Relaxed structures from a DFT study of F on O's site in amorphous In-Ga-Zn oxide (In:Ga:Zn = 3:2:1)

They can include metastable forms and reference structures, such as a clean host or a free molecule. Learned potentials proposed many of the starting structures, and made any amorphous part.

A periodic cell (FGa24In36O101Zn12, charge +1), relaxed in r2SCAN:
174
Lattice="12.9798 0 0 0 12.9798 0 0 0 12.9798" pbc="T T T"
O 2.345 3.314 0.057
O 1.82 6.688 0.126
O 3.654 11.193 0.103
O 4.485 4.992 0.273
Ga 10.009 1.093 0.525
In 8.06 3.323 0.504
In 8.187 7.607 0.539
O 0.467 9.206 0.534
In 10.906 5.078 0.723
O 8.17 1.137 0.77
In 4.563 2.953 0.761
O 4.269 8.553 0.83
Zn 4.051 12.948 1.043
O 8.884 5.45 1.089
O 11.185 12.812 1.122
O 10.175 2.854 1.214
Ga 0.929 3.756 1.163
O 11.995 6.856 1.224
In 9.913 10.863 1.303
In 0.26 0.4 1.532
Ga 5.704 5.798 1.491
Zn 2.849 7.47 1.581
Ga 4.639 10.154 1.62
O 0.831 11.398 1.826
O 9.351 8.724 1.866
O 6.712 4.134 2.02
O 5.363 11.855 2.045
O 2.444 0.447 2.093
O 0.116 2.368 2.088
O 5.426 1.502 2.181
In 7.088 0.162 2.302
O 1.512 4.89 2.544
O 4.252 6.321 2.609
O 6.927 6.82 2.603
In 0.049 9.471 2.608
O 8.428 11.582 2.595
O 3.924 3.466 2.741
O 11.441 4.788 2.89
O 3.209 10.373 2.92
O 11.182 10.467 2.877
In 0.016 6.285 3.044
O 1.523 7.869 2.963
In 11.287 2.748 3.113
O 5.819 9.549 3.135
In 8.196 5.211 3.215
Ga 3.186 5.001 3.367
Ga 1.857 11.829 3.413
In 3.455 1.602 3.49
Ga 10.068 8.162 3.512
Zn 6.193 2.85 3.562
O 0.21 0.067 3.821
O 10.495 0.887 3.816
O 11.896 8 3.866
In 5.586 7.638 3.955
In 7.633 10.245 3.977
O 7.524 1.305 4.171
O 9.493 6.485 4.236
In 4.682 11.302 4.165
In 11.402 11.96 4.242
O 0.9 10.457 4.346
O 9.357 3.559 4.442
In 2.432 9.03 4.624
O 3.126 12.729 4.575
Ga 9.192 1.688 4.817
O 6.691 4.386 4.839
Zn 10.902 5.192 4.838
O 9.154 9.164 4.792
O 3.827 7.529 4.915
O 6.522 11.785 4.892
Ga 0.445 1.375 5.049
O 4.923 1.918 5.025
O 2.017 2.284 5.095
O 3.183 4.815 5.217
O 12.88 5.638 5.181
O 12.241 2.744 5.273
Zn 12.613 7.573 5.726
O 6.52 8.428 5.687
O 3.901 10.214 5.757
In 6.411 0.549 6.004
In 1.198 4.162 5.999
Zn 8.404 7.866 6.09
Zn 3.303 1.221 6.242
In 5.073 3.75 6.191
O 1.425 8.025 6.226
O 11.121 11.459 6.196
In 8.279 4.212 6.345
F 0.769 0.271 6.568
O 9.686 1.592 6.617
In 3.37 6.572 6.643
O 10.434 4.718 6.767
O 11.019 7.75 6.827
O 6.842 2.397 6.896
O 8.014 6.195 6.954
O 4.527 0.01 7.218
Ga 5.668 8.673 7.295
Ga 4.154 11.181 7.27
In 11.342 2.902 7.396
O 7.779 12.486 7.397
O 3.775 2.719 7.496
O 5.136 5.415 7.49
O 2.028 5.377 7.646
Zn 1.471 9.3 7.611
In 10.635 9.728 7.564
O 8.557 9.416 7.657
O 0.52 3.084 7.774
In 12.287 12.169 7.819
Ga 9.407 0.243 7.926
Ga 10.773 6.235 7.852
O 3.969 8.176 7.851
O 5.75 10.44 7.902
O 12.722 10.138 8.159
O 2.638 10.754 8.206
Ga 7.515 10.886 8.237
Ga 6.728 5.96 8.322
O 11.758 1.118 8.445
O 7.937 4.038 8.497
Ga 7.23 2.337 8.718
O 6.534 7.807 8.695
O 10.264 11.761 8.715
Zn 4.241 1.111 8.941
Ga 0.604 1.703 9.026
In 2.845 3.916 8.955
O 12.137 5.751 8.952
Zn 0.923 6.369 8.991
O 8.71 1.313 9.28
O 9.617 6.666 9.251
O 1.475 8.166 9.306
O 0.715 12.749 9.403
O 10.733 3.44 9.541
O 2.461 1.873 9.6
O 5.884 1.691 9.716
In 8.29 8.36 9.666
O 10.631 9.058 9.734
Ga 2.178 11.679 9.708
In 3.469 8.432 9.865
O 7.897 10.471 10.055
In 9.027 4.864 10.207
O 7.108 5.777 10.186
In 12.833 9.463 10.226
O 3.72 12.475 10.251
O 1.386 4.932 10.35
Ga 9.824 2.12 10.489
O 4.012 4.189 10.618
Zn 10.081 10.856 10.611
In 12.363 4.323 10.73
O 0.126 2.158 10.806
Ga 10.668 7.315 10.838
O 4.779 9.613 10.948
O 1.744 10.34 10.902
In 12.347 0.116 11.221
O 4.22 7 11.207
O 11.94 11.103 11.227
O 12.421 7.697 11.293
In 5.711 5.032 11.444
O 8.793 3.261 11.504
O 10.674 5.513 11.522
Ga 4.587 11.378 11.454
Zn 5.964 1.243 11.586
O 9.059 7.875 11.614
O 10.515 0.965 11.69
In 2.235 1.707 11.684
O 6.204 12.189 11.847
In 2.764 5.331 11.921
Ga 7.435 10.795 11.881
Ga 5.282 8.221 12.279
O 6.247 3.083 12.387
O 9.17 11.116 12.387
O 1.061 0.073 12.495
O 4.131 1.233 12.52
O 6.801 9.307 12.78
O 12.687 4.324 12.897
O 6.391 6.666 12.898
In 1.56 10.87 12.917
Ga 0.182 7.485 12.958

A periodic cell (FGa24In36O101Zn12, charge +1), relaxed in HSE06:
174
Lattice="12.9798 0 0 0 12.9798 0 0 0 12.9798" pbc="T T T"
O 2.333 3.324 0.043
O 1.826 6.709 0.098
O 3.643 11.2 0.112
O 4.49 4.987 0.278
Ga 10.011 1.103 0.516
In 8.062 3.327 0.497
In 8.201 7.605 0.502
O 0.466 9.218 0.548
In 10.907 5.075 0.724
O 8.173 1.148 0.772
In 4.567 2.956 0.765
O 4.274 8.568 0.844
O 8.891 5.452 1.088
O 11.179 12.824 1.116
Zn 4.042 12.953 1.051
O 10.166 2.854 1.218
Ga 0.919 3.754 1.156
O 12.012 6.834 1.213
In 9.905 10.873 1.305
In 0.252 0.397 1.534
Ga 5.702 5.797 1.508
Zn 2.844 7.467 1.581
Ga 4.62 10.166 1.64
O 9.358 8.711 1.836
O 0.833 11.41 1.823
O 6.729 4.13 2.026
O 2.442 0.454 2.106
O 0.109 2.36 2.072
O 5.36 11.857 2.058
O 5.429 1.507 2.183
In 7.081 0.172 2.284
O 1.506 4.9 2.523
O 4.236 6.313 2.609
O 6.899 6.798 2.649
In 0.038 9.48 2.61
O 8.397 11.58 2.561
O 3.9 3.454 2.728
O 11.46 4.766 2.88
O 3.206 10.384 2.935
O 11.184 10.499 2.867
In 0.013 6.286 3.037
O 1.507 7.879 2.962
In 11.291 2.734 3.101
In 8.19 5.212 3.21
O 5.806 9.551 3.154
Ga 3.175 4.99 3.36
Ga 1.86 11.838 3.41
In 3.459 1.602 3.495
Ga 10.045 8.135 3.491
Zn 6.215 2.836 3.571
O 0.216 0.076 3.825
O 10.51 0.884 3.829
O 11.877 8.001 3.841
In 7.619 10.266 3.946
In 5.566 7.646 3.97
O 7.535 1.28 4.171
O 9.509 6.454 4.205
In 4.671 11.299 4.183
O 0.896 10.463 4.326
In 11.432 11.958 4.254
O 9.356 3.55 4.457
In 2.412 9.033 4.633
O 3.133 12.735 4.567
O 9.096 9.136 4.741
Ga 9.2 1.682 4.817
Zn 10.916 5.167 4.828
O 6.705 4.361 4.854
O 3.803 7.534 4.914
O 6.508 11.771 4.905
O 4.926 1.918 5.026
Ga 0.451 1.383 5.052
O 2.019 2.288 5.099
O 3.178 4.814 5.21
O 12.894 5.636 5.168
O 12.241 2.74 5.266
Zn 12.607 7.576 5.705
O 6.48 8.383 5.719
O 3.867 10.228 5.76
In 6.41 0.54 6.001
In 1.21 4.172 6.003
Zn 8.373 7.888 6.101
Zn 3.316 1.23 6.242
In 5.096 3.736 6.204
O 1.408 8.05 6.231
O 11.162 11.43 6.193
In 8.296 4.224 6.338
F 0.754 0.268 6.559
O 9.697 1.575 6.614
In 3.395 6.56 6.635
O 10.457 4.715 6.772
O 11.032 7.757 6.838
O 6.84 2.374 6.898
O 8.032 6.192 6.953
O 4.524 -0.001 7.22
Ga 5.675 8.649 7.335
Ga 4.152 11.171 7.278
In 11.348 2.893 7.384
O 7.768 12.485 7.4
O 3.784 2.729 7.504
O 5.166 5.416 7.463
O 2.053 5.379 7.649
Zn 1.463 9.295 7.642
O 8.572 9.429 7.643
In 10.652 9.728 7.573
O 0.52 3.09 7.76
In 12.279 12.174 7.828
Ga 9.392 0.245 7.923
Ga 10.784 6.237 7.853
O 3.985 8.135 7.876
O 5.751 10.425 7.9
O 12.719 10.152 8.191
O 2.655 10.737 8.235
Ga 7.513 10.881 8.227
Ga 6.749 5.952 8.32
O 11.776 1.127 8.433
O 7.963 4.023 8.471
Ga 7.237 2.335 8.712
O 6.576 7.796 8.714
O 10.263 11.773 8.693
Zn 4.248 1.11 8.945
Ga 0.608 1.714 9.022
In 2.852 3.918 8.962
O 12.135 5.789 8.982
Zn 0.938 6.366 8.999
O 9.618 6.654 9.247
O 8.718 1.319 9.279
O 1.486 8.17 9.339
O 0.722 12.762 9.391
O 10.744 3.441 9.543
O 2.464 1.89 9.611
O 5.892 1.698 9.715
In 8.332 8.376 9.653
O 10.614 9.06 9.723
Ga 2.171 11.681 9.713
In 3.477 8.406 9.874
O 7.9 10.473 10.043
In 9.032 4.856 10.197
O 7.101 5.714 10.176
In 12.824 9.482 10.242
O 3.708 12.477 10.264
O 1.386 4.923 10.357
Ga 9.83 2.127 10.487
O 4.013 4.23 10.609
Zn 10.073 10.868 10.604
In 12.364 4.325 10.732
O 0.129 2.158 10.798
Ga 10.677 7.295 10.825
O 1.703 10.376 10.923
O 4.74 9.613 10.962
In 12.356 0.131 11.216
O 4.236 7.003 11.224
O 11.924 11.134 11.195
O 12.401 7.738 11.311
O 8.8 3.267 11.502
In 5.707 5.041 11.458
O 10.678 5.506 11.518
Ga 4.573 11.377 11.46
Zn 5.95 1.252 11.583
O 9.064 7.855 11.591
O 10.528 0.979 11.685
In 2.227 1.714 11.688
O 6.195 12.175 11.842
In 2.763 5.326 11.927
Ga 7.433 10.791 11.869
Ga 5.278 8.226 12.294
O 6.247 3.093 12.398
O 9.162 11.102 12.392
O 1.05 0.091 12.501
O 4.121 1.25 12.531
O 6.814 9.287 12.743
O 12.67 4.305 12.893
O 6.394 6.666 12.924
In 1.558 10.879 12.929
Ga 0.185 7.502 12.96

A periodic cell (FGa24In36O101Zn12, charge -1), relaxed in r2SCAN:
174
Lattice="12.9798 0 0 0 12.9798 0 0 0 12.9798" pbc="T T T"
O 2.377 3.356 0.035
O 3.602 11.234 0.103
O 1.8 6.639 0.17
O 4.511 4.999 0.276
In 8.082 3.315 0.546
In 8.186 7.606 0.504
O 0.506 9.198 0.533
Ga 10.013 1.104 0.55
In 10.913 5.062 0.689
O 8.175 1.139 0.804
In 4.553 2.958 0.776
O 4.227 8.574 0.827
Zn 4.046 0.001 1.092
Ga 0.946 3.807 1.109
O 8.884 5.453 1.07
O 10.194 2.862 1.227
O 11.991 6.855 1.191
O 11.139 12.796 1.161
In 9.883 10.859 1.28
In 0.217 0.407 1.523
Ga 5.703 5.812 1.501
Zn 2.822 7.488 1.586
Ga 4.603 10.166 1.626
O 9.346 8.716 1.836
O 0.813 11.402 1.809
O 0.123 2.399 1.984
O 6.698 4.151 2.021
O 5.352 11.846 2.025
O 2.412 0.476 2.083
O 5.407 1.497 2.158
In 7.068 0.159 2.337
O 1.499 4.901 2.533
O 4.241 6.33 2.607
O 6.921 6.824 2.609
In 0.042 9.487 2.602
O 8.419 11.573 2.592
O 3.893 3.467 2.752
O 11.459 4.796 2.858
O 3.181 10.392 2.927
O 11.162 10.461 2.857
In 12.978 6.295 3.03
O 1.512 7.884 2.977
In 11.395 2.755 3.148
O 5.781 9.548 3.137
In 8.189 5.214 3.232
Ga 3.164 5.018 3.366
Ga 1.787 11.867 3.417
In 3.29 1.652 3.546
Zn 6.114 2.851 3.546
Ga 10.056 8.174 3.498
O 0.152 0.103 3.767
O 10.449 0.936 3.798
O 11.889 8.013 3.847
In 5.572 7.64 3.96
In 7.602 10.24 3.979
O 7.491 1.368 4.141
O 9.506 6.5 4.224
In 4.646 11.348 4.163
In 11.317 11.998 4.198
O 9.343 3.653 4.352
O 0.881 10.47 4.36
In 2.446 9.067 4.62
O 3.071 12.724 4.567
Ga 9.157 1.794 4.746
O 6.663 4.362 4.843
Zn 10.887 5.178 4.836
O 9.115 9.145 4.771
O 6.519 11.862 4.755
O 3.8 7.523 4.904
O 4.863 1.906 4.992
O 1.878 2.175 5.155
O 3.132 4.796 5.205
O 12.874 5.636 5.169
O 12.218 2.74 5.252
Ga 0.305 1.158 5.351
Zn 12.624 7.571 5.701
O 6.518 8.415 5.67
O 3.91 10.257 5.774
In 6.45 0.558 5.999
In 1.123 4.064 5.979
Zn 8.395 7.833 6.112
O 10.932 11.456 6.149
In 5.044 3.742 6.162
O 1.428 8.066 6.22
Zn 3.316 1.169 6.261
In 8.293 4.115 6.374
O 9.435 1.908 6.575
In 3.288 6.589 6.631
O 10.446 4.721 6.778
O 6.73 2.429 6.923
O 7.933 6.119 6.909
O 11.099 7.783 6.865
O 4.691 12.969 7.211
Ga 5.711 8.677 7.305
Ga 4.281 11.175 7.312
In 12.574 12.385 7.252
O 7.853 12.522 7.272
In 11.26 2.805 7.42
O 3.771 2.733 7.483
O 1.972 5.328 7.613
O 5.028 5.339 7.586
Zn 1.413 9.392 7.568
In 10.646 9.804 7.577
F 2.094 0.486 7.654
O 0.393 2.9 7.739
O 8.579 9.263 7.658
Ga 10.833 6.236 7.833
O 3.988 8.169 7.818
Ga 9.473 0.249 7.942
O 5.914 10.444 7.851
O 12.74 10.383 8.077
O 11.248 0.803 8.259
Ga 6.693 5.877 8.323
O 2.782 10.655 8.299
Ga 7.773 10.912 8.252
O 7.873 4.04 8.542
Ga 7.182 2.321 8.721
O 6.483 7.716 8.675
O 9.713 11.501 8.747
Zn 4.241 1.12 8.899
In 3.099 4.075 8.925
O 12.178 5.699 8.94
Ga 0.987 1.69 8.978
Zn 0.946 6.391 9.004
O 9.655 6.661 9.216
O 1.418 8.226 9.234
O 8.629 1.288 9.3
O 0.611 12.819 9.395
O 10.71 3.38 9.531
Ga 2.114 11.753 9.611
O 2.642 2.08 9.741
In 8.22 8.256 9.659
O 10.73 9.038 9.715
O 5.837 1.735 9.752
In 3.417 8.593 9.794
O 7.751 10.293 10.088
In 9.077 4.863 10.182
O 7.178 5.834 10.216
In 12.807 9.537 10.174
O 1.473 4.973 10.327
O 3.63 12.548 10.254
Ga 9.746 2.101 10.498
O 4.162 4.355 10.613
Zn 10.029 10.805 10.615
O 0.156 2.161 10.666
In 12.423 4.282 10.664
Ga 10.711 7.327 10.803
O 4.744 9.701 10.94
O 1.696 10.42 10.85
In 12.305 0.148 11.093
O 4.109 7.149 11.189
O 11.879 11.13 11.235
O 12.464 7.725 11.27
Ga 4.52 11.456 11.45
O 8.784 3.295 11.523
In 5.862 5.002 11.516
O 10.717 5.513 11.477
Zn 5.947 1.24 11.598
O 9.093 7.869 11.594
O 10.514 0.999 11.707
In 2.218 1.706 11.741
O 6.175 12.2 11.83
In 2.843 5.427 11.883
Ga 7.37 10.762 11.856
Ga 5.219 8.273 12.254
O 6.266 3.062 12.426
O 9.109 11.093 12.373
O 0.981 0.104 12.472
O 4.124 1.235 12.541
O 12.695 4.321 12.833
O 6.755 9.294 12.8
O 6.367 6.688 12.89
Ga 0.191 7.487 12.936
In 1.514 10.908 12.878

A periodic cell (FGa24In36O101Zn12, charge -1), relaxed in HSE06:
174
Lattice="12.9798 0 0 0 12.9798 0 0 0 12.9798" pbc="T T T"
O 2.363 3.364 0.03
O 1.811 6.677 0.137
O 3.594 11.245 0.116
O 4.512 4.995 0.279
Ga 10.02 1.122 0.533
In 8.084 3.325 0.536
In 8.203 7.6 0.468
O 0.497 9.22 0.544
In 10.918 5.066 0.688
O 8.183 1.154 0.792
In 4.557 2.964 0.781
O 4.234 8.594 0.843
Zn 4.039 0.01 1.109
Ga 0.929 3.802 1.108
O 8.893 5.458 1.065
O 11.138 12.812 1.146
O 10.188 2.869 1.221
O 12.007 6.845 1.178
In 9.876 10.872 1.278
In 0.212 0.408 1.538
Ga 5.706 5.804 1.518
Zn 2.824 7.484 1.588
Ga 4.585 10.18 1.65
O 9.351 8.709 1.804
O 0.821 11.416 1.811
O 0.107 2.394 1.981
O 6.713 4.145 2.026
O 5.348 11.852 2.049
O 2.411 0.487 2.107
O 5.419 1.505 2.144
In 7.065 0.174 2.301
O 1.5 4.917 2.506
O 4.229 6.319 2.607
In 0.034 9.501 2.605
O 8.386 11.576 2.553
O 3.875 3.453 2.745
O 6.896 6.793 2.66
O 11.491 4.79 2.838
O 11.162 10.497 2.842
O 3.182 10.402 2.949
In 0.002 6.305 3.017
O 1.5 7.898 2.973
In 11.384 2.759 3.143
In 8.192 5.205 3.23
O 5.773 9.549 3.153
Ga 3.155 5.007 3.36
Ga 1.792 11.874 3.423
Ga 10.036 8.156 3.473
In 3.28 1.659 3.565
Zn 6.129 2.831 3.554
O 0.158 0.104 3.776
O 10.466 0.933 3.823
O 11.874 8.021 3.822
In 7.591 10.263 3.943
In 5.554 7.647 3.971
O 7.495 1.33 4.136
O 9.519 6.484 4.193
In 4.638 11.348 4.186
In 11.342 11.999 4.208
O 9.367 3.645 4.29
O 0.879 10.472 4.346
In 2.43 9.067 4.629
O 3.077 12.728 4.57
Ga 9.152 1.804 4.725
O 9.059 9.121 4.719
Zn 10.9 5.175 4.817
O 6.505 11.828 4.799
O 6.703 4.307 4.869
O 3.78 7.525 4.901
O 4.86 1.907 4.994
O 1.879 2.18 5.166
O 12.225 2.744 5.245
O 3.122 4.793 5.197
O 12.89 5.64 5.151
Ga 0.307 1.167 5.356
Zn 12.624 7.577 5.682
O 6.483 8.355 5.7
O 3.884 10.261 5.781
In 6.452 0.543 6.003
In 1.128 4.072 5.977
Zn 8.37 7.83 6.103
O 10.966 11.411 6.136
In 5.071 3.719 6.183
O 1.421 8.084 6.228
Zn 3.323 1.171 6.273
In 8.322 4.093 6.383
O 9.395 2.005 6.549
In 3.314 6.573 6.624
O 10.474 4.73 6.768
O 6.703 2.389 6.946
O 7.963 6.095 6.908
O 11.116 7.787 6.871
In 12.567 12.376 7.242
O 4.695 12.955 7.212
Ga 5.716 8.656 7.334
Ga 4.279 11.164 7.318
O 7.866 12.519 7.272
In 11.257 2.808 7.395
O 3.778 2.742 7.501
O 5.06 5.347 7.546
O 1.994 5.331 7.616
O 8.595 9.267 7.644
Zn 1.42 9.385 7.6
In 10.661 9.796 7.586
F 2.102 0.495 7.669
O 0.386 2.9 7.732
Ga 10.842 6.237 7.83
O 3.999 8.137 7.841
O 5.915 10.429 7.847
Ga 9.461 0.233 7.975
O 12.742 10.388 8.097
O 11.219 0.807 8.179
Ga 7.776 10.901 8.239
Ga 6.717 5.863 8.314
O 2.787 10.66 8.316
O 7.88 4.022 8.533
Ga 7.181 2.312 8.728
O 6.523 7.701 8.683
O 9.715 11.491 8.746
Zn 4.243 1.118 8.907
In 3.08 4.064 8.937
Ga 0.978 1.697 8.98
O 12.175 5.73 8.964
Zn 0.956 6.391 9.009
O 9.655 6.65 9.21
O 8.634 1.291 9.31
O 1.435 8.23 9.271
O 0.599 12.834 9.394
O 10.716 3.382 9.52
In 8.254 8.267 9.641
Ga 2.102 11.761 9.614
O 10.729 9.034 9.708
O 5.842 1.724 9.761
O 2.63 2.084 9.754
In 3.434 8.557 9.806
O 7.753 10.291 10.073
In 9.074 4.86 10.177
O 7.168 5.785 10.211
In 12.797 9.555 10.186
O 1.468 4.969 10.336
O 3.615 12.549 10.269
Ga 9.756 2.116 10.495
O 4.153 4.39 10.6
Zn 10.026 10.808 10.617
O 0.149 2.165 10.662
In 12.42 4.285 10.664
Ga 10.722 7.311 10.789
O 1.655 10.461 10.869
O 4.707 9.699 10.956
In 12.323 0.154 11.115
O 4.13 7.143 11.208
O 11.866 11.151 11.22
O 12.45 7.759 11.282
O 8.793 3.301 11.52
In 5.847 5.013 11.524
O 10.719 5.508 11.47
Ga 4.503 11.453 11.457
Zn 5.934 1.244 11.608
O 9.097 7.851 11.567
O 10.529 1.011 11.694
In 2.215 1.718 11.748
Ga 7.365 10.754 11.842
O 6.163 12.182 11.833
In 2.837 5.422 11.891
Ga 5.217 8.275 12.273
O 6.267 3.079 12.43
O 9.099 11.078 12.376
O 0.981 0.127 12.489
O 4.114 1.251 12.556
O 12.682 4.311 12.829
O 6.771 9.27 12.763
O 6.375 6.679 12.919
Ga 0.194 7.512 12.936
In 1.515 10.92 12.892
